Relaxed structures: Pm-3m LuPd(100) on Fm-3m CaO(100)

1 cell of LuPd(100) on 1 of CaO(100), with [001] along [011]; the film is strained by −0.2% and −0.2% in the plane and +0.4% along its normal. The learned potential PET-MAD placed the film on the substrate, for up to three pairs of terminations. DFT then relaxed up to 6 Å on each side of the interface, with the rest of the substrate held and the rest of the film rigid, and the same atoms of each slab alone.

The interface (8 Ca, 4 Lu, 8 O and 4 Pd atoms), relaxed in r2SCAN+rVV10:
24
Lattice="3.3892 0 0 0 3.3892 0 0 0 44.8" pbc="T T F"
Ca 1.695 1.692 7.038
O 3.389 3.386 7.069
O 1.694 1.694 9.414
Ca 0.001 3.388 9.404
O 0 0 11.796
Ca 1.695 1.695 11.796
Ca 0 0 14.192
O 1.695 1.695 14.192
O 0 0 16.589
Ca 1.695 1.695 16.589
Ca 0 0 18.985
O 1.695 1.695 18.985
Ca 1.694 1.694 21.364
O 3.388 3.388 21.382
Ca 3.388 3.387 23.733
O 1.693 1.693 23.83
Lu 1.692 1.692 26.178
Pd 3.386 3.386 27.618
Lu 1.69 1.69 29.455
Pd 3.385 3.384 31.117
Lu 1.69 1.69 32.821
Pd 3.382 3.382 34.502
Lu 1.69 1.682 36.273
Pd 3.382 3.377 37.712

The strained slab of Pm-3m LuPd(100) alone (4 Lu and 4 Pd atoms), relaxed in r2SCAN+rVV10:
8
Lattice="3.3892 0 0 0 3.3892 0 0 0 25.6" pbc="T T F"
Lu 1.686 1.682 7.062
Pd 3.38 3.377 8.528
Lu 1.685 1.682 10.342
Pd 3.378 3.377 12.016
Lu 1.684 1.682 13.72
Pd 3.376 3.374 15.401
Lu 1.684 1.674 17.172
Pd 3.376 3.37 18.61

The interface (8 Ca, 4 Lu, 8 O and 4 Pd atoms), relaxed in r2SCAN+rVV10:
24
Lattice="3.3892 0 0 0 3.3892 0 0 0 44.8" pbc="T T F"
Ca 1.695 1.692 7.115
O 3.389 3.386 7.146
O 1.694 1.694 9.491
Ca 0.001 3.388 9.481
O 0 0 11.873
Ca 1.695 1.695 11.873
Ca 0 0 14.27
O 1.695 1.695 14.27
O 0 0 16.666
Ca 1.695 1.695 16.666
Ca 0 0 19.063
O 1.695 1.695 19.063
Ca 1.696 1.696 21.444
O 0.002 0.001 21.455
O 1.698 1.697 23.758
Ca 0.003 0.002 23.855
Pd 1.701 1.699 26.047
Lu 0.008 0.003 27.576
Pd 1.704 1.7 29.21
Lu 0.01 0.004 30.945
Pd 1.705 1.698 32.649
Lu 0.013 0.005 34.323
Pd 1.707 1.697 36.118
Lu 0.015 0.002 37.671

The strained slab of Pm-3m LuPd(100) alone (4 Lu and 4 Pd atoms), relaxed in r2SCAN+rVV10:
8
Lattice="3.3892 0 0 0 3.3892 0 0 0 25.6" pbc="T T F"
Pd 1.708 1.694 7.051
Lu 0.014 0 8.433
Pd 1.708 1.697 10.196
Lu 0.014 0.004 11.88
Pd 1.709 1.699 13.584
Lu 0.017 0.005 15.258
Pd 1.711 1.697 17.053
Lu 0.019 0.003 18.606
